Relaxed structures from a DFT study of these cases:
- an O vacancy with added 2 H near the interface of amorphous HfO2 on amorphous InGa3Zn2O8
- an O vacancy near the interface of amorphous HfO2 on amorphous InGa3Zn2O8

They can include metastable forms and reference structures, such as a clean host or a free molecule. Learned potentials proposed many of the starting structures, and made any amorphous part.

A periodic cell (Ga30H2Hf40In10O159Zn20, charge +4), relaxed in r2SCAN:
261
Lattice="11 0 0 0 11 0 0 0 25.96" pbc="T T T"
Ga 0.84 4.824 0.263
O 0.645 1.329 0.36
Ga 1.831 9.355 0.548
O 4.319 0.013 0.647
O 4.442 5.829 0.58
O 0.612 7.995 0.798
O 3.494 8.488 0.852
O 10.277 5.813 0.977
Zn 4.831 1.911 1.062
In 9.752 2.416 1.11
O 7.69 9.971 1.323
O 1.858 5.483 1.704
Zn 7.296 0.832 1.769
O 7.134 5.787 1.795
Zn 7.068 7.939 1.797
In 9.783 9.825 1.85
O 1.03 10.353 1.923
Ga 1.426 1.281 2.127
Ga 4.515 9.764 2.078
O 3.18 2.016 2.177
O 6.335 2.504 2.211
Ga 0.567 6.766 2.303
O 9.032 7.777 2.268
O 0.61 3.027 2.36
In 3.526 6.735 2.408
O 9.344 0.863 2.51
Ga 8.922 5.606 2.522
O 8.948 3.718 2.567
Zn 2.652 3.813 2.724
Zn 6.002 4.387 2.691
O 5.238 8.055 2.841
O 5.767 10.997 3.003
O 1.783 7.857 3.13
O 4.249 4.892 3.37
O 3.347 10.159 3.447
O 10.619 5.807 3.572
Zn 4.08 0.98 3.699
Ga 1.536 9.645 3.724
Zn 7.843 2.685 3.765
Ga 0.163 4.056 3.874
O 10.325 9.609 3.974
O 1.199 0.744 4.059
O 8.211 6.057 4.274
In 10.133 0.739 4.545
In 9.084 7.937 4.481
Ga 6.75 10.614 4.482
O 1.898 4.234 4.573
Ga 5.449 7.864 4.705
O 7.12 8.853 4.667
O 6.546 3.672 4.822
O 3.483 6.881 4.878
O 8.039 0.96 4.95
O 10.196 2.95 5.004
O 3.732 1.956 5.248
Ga 3.452 5.042 5.172
Ga 7.236 5.202 5.521
O 1.64 9.314 5.589
O 5.91 6.428 5.711
O 5.908 0.188 6.009
In 1.962 1.218 6.007
Zn 5.126 2.913 6.082
Ga 2.772 8.012 6.119
O 4.589 8.665 6.35
O 9.743 7.886 6.456
O 10.845 0.297 6.566
Zn 0.04 9.284 6.689
Ga 7.473 1.039 6.804
Ga 10.472 3.361 6.781
O 4.122 4.502 6.826
Ga 4.76 10.339 7.136
O 7.934 5.16 7.238
O 1.1 2.645 7.27
O 10.525 5.111 7.28
O 3.061 0.004 7.413
Zn 5.661 7.198 7.414
O 6.349 2.343 7.493
O 9.128 2.269 7.561
Ga 9.129 6.585 7.599
O 2.047 7.425 7.709
O 8.342 10.702 7.804
Ga 9.956 0.587 8.223
Zn 0.942 5.865 8.207
O 7.405 7.596 8.266
In 7.739 3.575 8.62
O 5.794 10.385 8.649
O 0.4 9.819 8.671
Ga 4.234 4.624 8.752
O 4.566 6.592 8.897
Ga 7.471 9.375 8.88
Ga 2.216 10.305 8.902
Zn 1.781 2.59 8.991
Zn 5.457 1.524 9.131
O 3.788 2.836 9.153
O 10.206 6.879 9.194
Ga 2.864 7.359 9.443
O 6.057 4.561 9.643
O 2.357 5.434 9.556
O 3.486 9.144 9.575
O 1.975 0.743 9.988
O 7.199 1.982 9.987
Ga 10.737 8.656 9.996
O 9.904 0.989 10.058
In 6.346 6.617 10.194
O 8.973 9.281 10.157
O 8.867 4.149 10.425
O 6.454 8.809 10.522
O 1.349 7.822 10.606
O 1.047 3.091 10.7
Ga 9.563 5.866 10.653
Ga 4.895 9.884 10.652
O 4.896 0.715 10.808
Ga 8.284 0.903 10.998
Zn 0.486 0.437 11.134
In 3.332 1.957 11.203
O 8.157 6.817 11.246
Ga 1.778 4.731 11.28
Zn 7.09 3.461 11.37
O 3.467 4.005 11.671
O 0.003 5.337 11.662
Ga 7.987 8.748 11.716
In 10.179 3.133 11.939
O 5.064 6.712 11.866
O 0.122 9.613 11.896
O 7.78 10.636 12.237
O 4.532 9.402 12.39
O 8.187 2.121 12.476
Ga 4.565 5.132 12.492
Ga 1.145 8.052 12.491
O 10.863 1.291 12.8
O 6.136 4.152 12.843
O 2.74 0.954 12.938
O 2.159 6.358 12.867
Zn 5.684 8.081 13.18
O 1.275 3.711 13.297
O 10.6 7.392 13.397
O 7.594 8.234 13.446
Zn 10.309 10.403 13.445
Zn 3.398 10.23 13.573
O 9.702 4.207 13.759
Hf 0.287 5.51 13.816
Hf 7.386 0.776 14.034
Hf 1.423 1.928 14.058
O 2.075 8.646 14.105
O 4.315 5.226 14.415
Zn 8.909 7.328 14.489
O 5.645 2.055 14.699
Hf 3.159 6.935 14.715
Hf 5.862 4.033 14.775
O 8.889 10.651 14.753
O 4.922 7.926 14.982
O 0.528 10.919 15.101
O 6.066 10.627 15.228
O 8.367 2.11 15.313
O 7.426 5.033 15.395
O 1.667 5.65 15.373
O 2.853 2.339 15.539
O 3.319 10.512 15.513
O 0.114 2.392 15.645
O 10.089 5.926 15.597
Hf 9.298 3.95 15.746
Hf 4.52 0.986 16.048
Hf 9.871 0.853 16.093
Hf 1.566 9.508 16.131
O 7.848 7.67 16.24
Hf 6.093 8.925 16.394
O 2.66 7.673 16.634
O 10.949 8.151 16.68
Hf 0.679 6.255 17.039
Hf 1.732 3.015 17.142
O 10.963 4.171 17.13
O 5.461 4.313 17.292
Hf 7.153 6.002 17.291
H 4.666 4.867 17.413
O 5.899 1.18 17.542
O 10.126 10.441 17.538
O 8.415 4.399 17.594
O 5.458 7.156 17.558
Hf 9.189 8.557 17.77
O 7.508 9.74 17.786
O 9.468 1.915 17.876
O 3.472 1.96 17.907
O 4.945 9.675 17.938
O 2.156 10.155 17.879
O 2.21 4.837 18.012
O 0.986 1.736 18.499
Hf 3.664 8.06 18.469
O 8.251 6.92 18.689
Hf 5.228 2.659 18.811
Hf 9.933 3.738 18.888
O 10.709 5.844 18.89
O 1.654 7.554 19.016
Hf 10.107 0.514 19.241
Hf 6.448 10.878 19.188
Hf 2.638 0.52 19.324
O 10.129 8.501 19.549
O 6.952 2.058 19.726
O 3.821 6.421 19.755
Hf 1.697 5.644 19.894
O 4.627 0.978 19.961
O 3.236 9.47 20.093
O 8.395 10.804 20.074
O 8.637 4.587 20.193
O 0.793 10.884 20.239
O 0.595 3.938 20.251
O 4.577 3.67 20.412
O 9.74 2.165 20.517
Hf 9.46 6.549 20.466
Hf 0.969 8.825 20.563
H 7.071 5.322 20.867
O 6.158 9.788 20.918
O 2.413 1.865 21.05
Hf 7.772 3.027 21.301
O 0.371 6.849 21.269
O 8.043 7.71 21.308
Hf 4.47 5.458 21.488
Hf 0.545 2.36 21.558
O 6.635 4.958 21.659
O 2.456 5.478 21.765
Hf 8.172 9.658 21.81
Hf 4.361 9.123 21.88
O 10.308 9.497 21.939
Hf 4.224 2.074 22.043
O 5.293 7.244 22.065
O 2.288 8.425 22.147
O 9.092 5.699 22.442
O 4.216 0.05 22.49
O 6.275 2.206 22.473
O 8.734 2.809 23.035
O 4.237 4 22.963
Hf 7.294 6.754 23.037
O 0.463 3.531 23.119
Hf 1.548 6.775 23.127
O 0.462 0.961 23.188
O 7.31 8.711 23.509
O 8.712 10.78 23.483
Hf 10.701 10.18 23.78
O 3.17 1.758 23.994
Hf 9.613 4.451 23.971
O 0.277 8.205 23.978
O 4.3 9.008 23.98
O 3.161 6.392 24.243
O 5.853 5.947 24.388
Hf 7.111 2.202 24.46
O 6.081 0.32 24.637
O 0.295 5.804 24.563
Hf 3.923 10.916 24.583
Hf 1.26 2.209 24.664
O 8.512 6.471 24.759
Hf 4.128 4.503 24.926
O 1.913 10.297 24.931
O 7.999 3.929 25.121
Hf 7.523 10.009 25.19
Hf 4.657 7.499 25.299
O 5.415 3.001 25.427
O 10.66 3.485 25.527
O 2.308 3.842 25.489
Hf 10.177 7.38 25.476
O 9.629 9.442 25.538
O 8.224 1.239 25.869
Zn 7.099 5.436 25.902
O 6.341 8.366 25.929

A periodic cell (Ga30H2Hf40In10O159Zn20, charge +4), relaxed in r2SCAN:
261
Lattice="11 0 0 0 11 0 0 0 25.96" pbc="T T T"
Ga 0.855 4.834 0.262
O 0.652 1.341 0.369
O 4.337 0.015 0.638
O 4.442 5.824 0.567
Ga 1.837 9.372 0.551
O 0.62 8.007 0.788
O 3.498 8.492 0.85
O 10.283 5.828 0.972
Zn 4.835 1.916 1.057
In 9.766 2.424 1.122
O 7.686 9.984 1.318
O 1.864 5.489 1.705
Zn 7.297 0.843 1.782
O 7.136 5.796 1.798
Zn 7.067 7.942 1.8
In 9.779 9.835 1.858
O 1.025 10.359 1.927
Ga 1.431 1.286 2.138
Ga 4.521 9.772 2.079
O 3.184 2.021 2.176
O 6.332 2.511 2.209
Ga 0.568 6.773 2.298
O 9.032 7.789 2.269
O 0.613 3.033 2.376
In 3.53 6.741 2.407
O 9.34 0.871 2.515
Ga 8.925 5.611 2.526
O 8.941 3.724 2.564
Zn 2.66 3.817 2.732
Zn 6.008 4.389 2.705
O 5.24 8.063 2.841
O 5.77 0.004 3.013
O 1.784 7.863 3.124
O 4.253 4.902 3.372
O 3.344 10.171 3.438
O 10.621 5.812 3.569
Zn 4.086 0.988 3.705
Ga 1.538 9.648 3.728
Zn 7.852 2.695 3.78
Ga 0.172 4.066 3.889
O 10.319 9.616 3.98
O 1.2 0.749 4.066
O 8.213 6.059 4.278
In 9.08 7.941 4.489
Ga 6.749 10.622 4.497
In 10.133 0.743 4.557
O 1.907 4.246 4.579
Ga 5.446 7.869 4.711
O 7.118 8.859 4.669
O 6.546 3.678 4.827
O 3.49 6.894 4.878
O 8.04 0.968 4.962
O 10.194 2.962 5.014
Ga 3.462 5.053 5.178
O 3.736 1.969 5.25
Ga 7.242 5.206 5.534
O 1.637 9.31 5.588
O 5.917 6.434 5.716
O 5.91 0.195 6.025
In 1.964 1.234 6.014
Zn 5.128 2.918 6.103
Ga 2.775 8.016 6.128
O 4.591 8.673 6.357
O 9.743 7.884 6.462
O 10.847 0.302 6.571
Zn 0.038 9.285 6.691
Ga 7.476 1.048 6.821
Ga 10.461 3.367 6.796
O 4.127 4.512 6.832
O 7.94 5.152 7.249
Ga 4.761 10.345 7.153
O 1.093 2.652 7.28
O 10.528 5.116 7.296
O 3.058 0.008 7.409
Zn 5.668 7.204 7.422
O 6.348 2.345 7.516
O 9.122 2.272 7.579
Ga 9.129 6.586 7.612
O 2.044 7.421 7.712
O 8.344 10.705 7.813
Ga 9.96 0.586 8.232
Zn 0.944 5.861 8.234
O 7.414 7.598 8.268
In 7.731 3.578 8.657
O 0.387 9.819 8.673
O 5.797 10.387 8.666
Ga 4.24 4.635 8.765
O 4.57 6.607 8.901
Ga 7.472 9.374 8.889
Ga 2.206 10.311 8.896
Zn 1.788 2.608 8.996
Zn 5.452 1.55 9.167
O 3.789 2.846 9.155
O 10.203 6.879 9.21
Ga 2.867 7.367 9.444
O 6.051 4.57 9.645
O 2.374 5.443 9.573
O 3.481 9.151 9.556
O 1.958 0.745 9.98
O 7.189 2.001 10.038
Ga 10.726 8.654 10.002
O 9.908 0.999 10.067
In 6.344 6.612 10.207
O 8.964 9.292 10.167
O 8.869 4.146 10.452
O 6.447 8.797 10.526
O 1.348 7.83 10.608
Ga 4.891 9.886 10.64
O 1.121 3.099 10.734
Ga 9.568 5.865 10.677
O 4.865 0.713 10.816
Ga 8.289 0.895 11.01
Zn 0.489 0.407 11.139
In 3.303 1.966 11.218
Ga 1.838 4.765 11.323
O 8.161 6.822 11.258
Zn 7.134 3.457 11.468
O 3.511 3.998 11.703
O 0.015 5.307 11.657
Ga 7.976 8.749 11.728
In 10.225 3.121 11.927
O 5.086 6.649 11.893
O 0.095 9.6 11.903
O 7.749 10.632 12.242
O 4.505 9.357 12.36
O 8.235 2.089 12.505
Ga 4.683 5.045 12.544
Ga 1.122 8.036 12.49
O 10.867 1.27 12.796
O 2.717 0.925 12.939
O 2.139 6.323 12.852
O 6.198 4.083 12.974
Zn 5.672 8.053 13.159
O 1.272 3.681 13.332
O 10.572 7.363 13.37
O 7.579 8.235 13.46
Zn 3.372 10.192 13.535
Zn 10.284 10.4 13.453
O 9.704 4.194 13.748
Hf 0.284 5.495 13.811
Hf 7.366 0.8 14.034
Hf 1.408 1.89 14.075
O 2.056 8.609 14.094
O 4.317 5.197 14.439
Zn 8.871 7.269 14.476
O 5.621 2.019 14.708
Hf 3.157 6.893 14.701
O 8.867 10.673 14.763
Hf 5.819 4.004 14.981
O 4.911 7.899 14.965
O 0.489 10.898 15.113
O 6.055 10.601 15.238
O 8.33 2.124 15.353
O 7.448 5.068 15.383
O 1.666 5.631 15.374
O 3.311 10.462 15.477
O 2.842 2.284 15.552
O 10.094 5.936 15.582
O 0.088 2.361 15.67
Hf 9.278 3.97 15.725
Hf 4.517 0.924 16.026
Hf 9.828 0.849 16.122
Hf 1.561 9.504 16.122
O 7.827 7.627 16.243
Hf 6.101 8.859 16.356
O 2.652 7.664 16.632
O 10.939 8.157 16.689
Hf 0.676 6.261 17.026
Hf 1.71 3.019 17.13
O 10.955 4.179 17.1
O 5.637 4.165 17.164
Hf 7.106 5.911 17.303
O 5.853 1.168 17.564
O 8.466 4.402 17.609
O 5.453 7.163 17.563
O 10.069 10.444 17.567
Hf 9.154 8.526 17.756
O 7.477 9.704 17.777
O 2.111 10.26 17.84
O 3.42 1.991 17.936
O 4.92 9.657 17.921
O 9.343 1.893 17.956
O 2.163 4.83 18.036
Hf 3.68 8.009 18.45
O 0.898 1.815 18.524
Hf 5.158 2.808 18.632
O 8.23 6.899 18.693
H 7.736 2.206 18.779
Hf 10.006 3.742 18.884
O 10.72 5.855 18.884
O 1.657 7.571 19.011
Hf 6.308 10.777 19.138
Hf 2.642 0.536 19.333
Hf 10.062 0.473 19.288
O 7.071 2.288 19.509
O 10.11 8.527 19.541
O 3.815 6.417 19.76
Hf 1.695 5.658 19.892
O 4.68 1.008 19.956
O 3.223 9.489 20.064
O 8.282 10.867 20.076
O 8.697 4.595 20.188
O 0.797 10.901 20.241
O 0.59 3.969 20.301
O 4.647 3.667 20.37
Hf 9.456 6.56 20.452
Hf 0.968 8.834 20.542
O 9.739 2.162 20.554
H 7.065 5.353 20.848
O 6.107 9.72 20.89
O 2.432 1.883 21.037
Hf 7.854 3.093 21.346
O 0.368 6.869 21.263
O 8.05 7.72 21.317
Hf 4.481 5.441 21.473
Hf 0.562 2.367 21.566
O 6.661 4.975 21.648
O 2.467 5.482 21.767
Hf 8.133 9.674 21.799
Hf 4.336 9.103 21.879
O 10.269 9.541 21.91
Hf 4.27 2.055 21.978
O 5.284 7.226 22.068
O 2.279 8.434 22.131
O 6.342 2.186 22.38
O 9.089 5.687 22.443
O 4.225 0.044 22.47
O 4.274 3.977 22.935
Hf 7.295 6.762 23.04
O 8.769 2.83 23.06
O 0.479 3.533 23.133
Hf 1.55 6.78 23.117
O 0.461 0.966 23.189
O 7.294 8.722 23.503
O 8.686 10.799 23.475
Hf 10.673 10.194 23.76
O 0.26 8.22 23.95
O 3.175 1.758 23.981
Hf 9.628 4.484 24.001
O 4.294 9.009 23.976
O 3.164 6.392 24.232
O 5.859 5.946 24.385
Hf 7.126 2.197 24.455
O 6.083 0.334 24.615
O 0.306 5.822 24.564
Hf 3.924 10.927 24.573
Hf 1.275 2.21 24.667
O 8.522 6.478 24.759
Hf 4.14 4.499 24.903
O 1.922 10.311 24.934
O 7.995 3.94 25.115
Hf 7.512 10.013 25.19
Hf 4.652 7.5 25.299
O 5.427 2.997 25.407
O 10.671 3.498 25.538
O 2.32 3.85 25.481
Hf 10.182 7.402 25.473
O 9.618 9.454 25.526
O 8.223 1.255 25.865
Zn 7.094 5.438 25.908
O 6.341 8.366 25.926

A periodic cell (Ga30H2Hf40In10O159Zn20, charge +4), relaxed in r2SCAN:
261
Lattice="11 0 0 0 11 0 0 0 25.96" pbc="T T T"
Ga 0.85 4.845 0.246
O 0.614 1.312 0.405
O 4.345 0.014 0.648
O 4.43 5.819 0.592
Ga 1.826 9.345 0.557
O 0.654 7.936 0.716
O 10.241 5.816 0.949
O 3.5 8.492 0.871
Zn 4.809 1.922 1.052
In 9.734 2.417 1.131
O 7.653 9.964 1.326
O 1.833 5.475 1.712
Zn 7.264 0.832 1.764
O 7.139 5.804 1.772
Zn 7.062 7.94 1.813
In 9.747 9.844 1.868
O 0.987 10.318 1.932
Ga 4.51 9.767 2.089
Ga 1.404 1.269 2.155
O 3.16 2.008 2.179
O 6.303 2.513 2.212
Ga 0.534 6.77 2.277
O 9.05 7.791 2.266
O 0.589 3.012 2.398
In 3.505 6.736 2.408
O 9.305 0.866 2.53
Ga 8.909 5.59 2.523
O 8.911 3.711 2.576
Zn 2.636 3.81 2.726
Zn 5.98 4.405 2.651
O 5.23 8.055 2.849
O 5.755 0.002 3.026
O 1.748 7.853 3.116
O 4.239 4.893 3.368
O 3.321 10.166 3.438
O 10.599 5.8 3.556
Zn 4.07 0.985 3.703
Ga 1.515 9.635 3.73
Zn 7.795 2.683 3.766
Ga 0.162 4.061 3.896
O 10.294 9.62 4.001
O 1.181 0.731 4.068
O 8.186 6.06 4.266
In 9.072 7.933 4.487
Ga 6.741 10.617 4.502
In 10.114 0.75 4.561
O 1.897 4.243 4.583
Ga 5.439 7.861 4.711
O 7.11 8.854 4.675
O 6.528 3.667 4.849
O 3.476 6.888 4.872
O 8.024 0.969 4.971
O 10.191 2.958 5.025
Ga 3.457 5.046 5.174
O 3.724 1.957 5.256
Ga 7.228 5.198 5.53
O 1.624 9.299 5.59
O 5.905 6.428 5.721
O 5.903 0.19 6.033
In 1.95 1.226 6.012
Zn 5.115 2.91 6.109
Ga 2.764 8.008 6.127
O 4.58 8.666 6.357
O 9.733 7.877 6.463
O 10.839 0.303 6.577
Zn 0.019 9.288 6.683
Ga 7.469 1.046 6.824
Ga 10.457 3.363 6.802
O 4.115 4.509 6.835
O 7.934 5.151 7.247
Ga 4.75 10.338 7.151
O 1.091 2.65 7.28
O 10.524 5.111 7.306
O 3.048 0.001 7.406
Zn 5.661 7.205 7.421
O 6.343 2.341 7.526
O 9.119 2.271 7.59
Ga 9.128 6.577 7.611
O 2.042 7.415 7.715
O 8.339 10.708 7.824
Ga 9.959 0.587 8.241
Zn 0.945 5.856 8.232
O 7.406 7.593 8.279
In 7.729 3.578 8.658
O 0.382 9.816 8.673
O 5.788 10.373 8.665
Ga 4.241 4.634 8.764
O 4.569 6.604 8.905
Ga 7.471 9.374 8.891
Ga 2.199 10.307 8.893
Zn 1.786 2.607 8.993
Zn 5.463 1.537 9.162
O 3.791 2.845 9.153
O 10.2 6.877 9.212
Ga 2.864 7.362 9.446
O 2.367 5.444 9.582
O 3.473 9.148 9.559
O 6.054 4.569 9.651
O 1.96 0.746 9.974
O 7.195 2 10.049
Ga 10.726 8.652 9.999
O 9.918 1.003 10.077
In 6.355 6.617 10.199
O 8.968 9.294 10.167
O 8.867 4.149 10.458
O 6.457 8.809 10.535
O 1.342 7.829 10.614
Ga 4.89 9.882 10.632
O 1.111 3.102 10.726
Ga 9.566 5.866 10.678
O 4.879 0.708 10.812
Ga 8.301 0.902 11.02
Zn 0.503 0.408 11.15
In 3.32 1.967 11.196
Ga 1.83 4.758 11.327
O 8.166 6.827 11.268
Zn 7.126 3.46 11.468
O 3.51 4 11.694
O 0.003 5.301 11.675
Ga 7.985 8.761 11.73
In 10.23 3.119 11.921
O 5.09 6.653 11.878
O 0.098 9.606 11.914
O 7.8 10.644 12.269
O 4.506 9.35 12.352
O 8.252 2.109 12.515
Ga 4.682 5.05 12.527
Ga 1.129 8.05 12.494
O 10.887 1.285 12.808
O 2.724 0.914 12.9
O 2.131 6.333 12.865
O 6.184 4.079 12.974
Zn 5.674 8.048 13.147
O 1.291 3.695 13.321
O 10.585 7.367 13.383
O 7.577 8.249 13.458
Zn 3.408 10.212 13.537
Zn 10.292 10.413 13.465
O 9.737 4.162 13.795
Hf 0.292 5.498 13.822
Hf 7.426 0.826 14.061
Hf 1.454 1.902 14.053
O 2.077 8.62 14.093
O 4.302 5.215 14.415
Zn 8.887 7.308 14.465
O 5.697 2.028 14.747
Hf 3.155 6.901 14.706
O 8.901 10.687 14.809
Hf 5.784 4.01 14.986
O 4.911 7.906 14.959
O 0.504 10.881 15.103
O 6.086 10.63 15.229
O 8.417 2.134 15.383
O 7.43 5.067 15.386
O 1.669 5.612 15.389
O 2.97 2.349 15.465
O 3.335 10.51 15.467
O 10.076 5.964 15.594
O 0.233 2.325 15.706
Hf 9.259 4.007 15.732
Hf 4.558 0.948 16.068
Hf 1.586 9.512 16.105
Hf 9.901 0.865 16.163
O 7.79 7.658 16.207
Hf 6.085 8.92 16.325
O 2.642 7.668 16.632
O 10.943 8.172 16.681
Hf 1.829 3.098 17.032
Hf 0.679 6.277 17.035
O 5.554 4.215 17.137
O 10.944 4.184 17.064
Hf 6.998 6.011 17.245
O 5.969 1.217 17.605
O 8.272 4.363 17.604
O 5.419 7.237 17.566
O 10.047 10.447 17.596
Hf 9.152 8.534 17.73
O 3.496 1.96 17.848
O 7.452 9.67 17.797
O 2.125 10.27 17.82
O 4.886 9.741 17.856
O 9.445 1.902 18.018
O 2.173 4.867 18.028
O 1.029 2.017 18.518
Hf 3.642 8.083 18.467
Hf 5.209 2.834 18.647
H 8.357 4.443 18.608
O 8.239 6.84 18.632
O 10.81 5.792 18.899
H 7.76 2.389 18.958
Hf 10.417 3.595 18.969
O 1.643 7.617 19.023
Hf 6.271 10.754 19.142
Hf 2.665 0.566 19.31
Hf 9.97 0.433 19.373
O 10.07 8.486 19.519
O 7.072 2.544 19.638
O 3.821 6.472 19.745
O 4.709 1.018 19.934
Hf 1.76 5.716 19.918
O 8.851 4.485 19.962
O 3.248 9.528 20.056
O 8.197 10.885 20.105
O 0.794 10.893 20.152
O 4.558 3.658 20.355
O 0.775 3.96 20.418
Hf 9.444 6.474 20.391
O 9.936 2.111 20.575
Hf 0.908 8.853 20.559
O 6.088 9.66 20.879
O 2.469 1.783 21.055
O 0.322 6.853 21.268
O 8.153 7.68 21.365
Hf 7.79 3.485 21.47
Hf 4.54 5.436 21.452
Hf 0.634 2.293 21.653
O 6.564 5.051 21.716
O 2.505 5.575 21.788
Hf 8.082 9.642 21.828
Hf 4.311 9.114 21.898
O 10.256 9.604 21.865
Hf 4.302 2.073 22.006
O 5.242 7.257 22.103
O 2.236 8.473 22.122
O 8.979 5.353 22.276
O 6.325 2.279 22.419
O 4.271 0.051 22.493
O 4.205 3.995 22.935
Hf 7.218 6.68 22.945
O 8.738 2.802 23.099
Hf 1.554 6.795 23.13
O 0.484 0.924 23.237
O 0.496 3.489 23.198
O 7.224 8.693 23.481
O 8.668 10.75 23.492
Hf 10.645 10.176 23.766
O 0.198 8.21 23.916
O 3.171 1.752 23.997
Hf 9.617 4.433 24.03
O 4.255 9.005 23.999
O 3.126 6.405 24.291
O 5.835 5.936 24.411
Hf 7.124 2.185 24.457
O 0.294 5.809 24.543
O 6.08 0.322 24.622
O 8.562 6.399 24.592
Hf 3.921 10.924 24.587
Hf 1.28 2.189 24.723
Hf 4.127 4.496 24.905
O 1.916 10.308 24.959
O 8.012 3.9 25.195
Hf 7.485 9.978 25.185
Hf 4.645 7.491 25.31
O 5.412 2.999 25.409
O 2.32 3.832 25.518
Hf 10.146 7.382 25.455
O 9.594 9.421 25.542
O 10.676 3.481 25.567
O 8.219 1.22 25.878
Zn 7.093 5.435 25.88
O 6.355 8.326 25.926
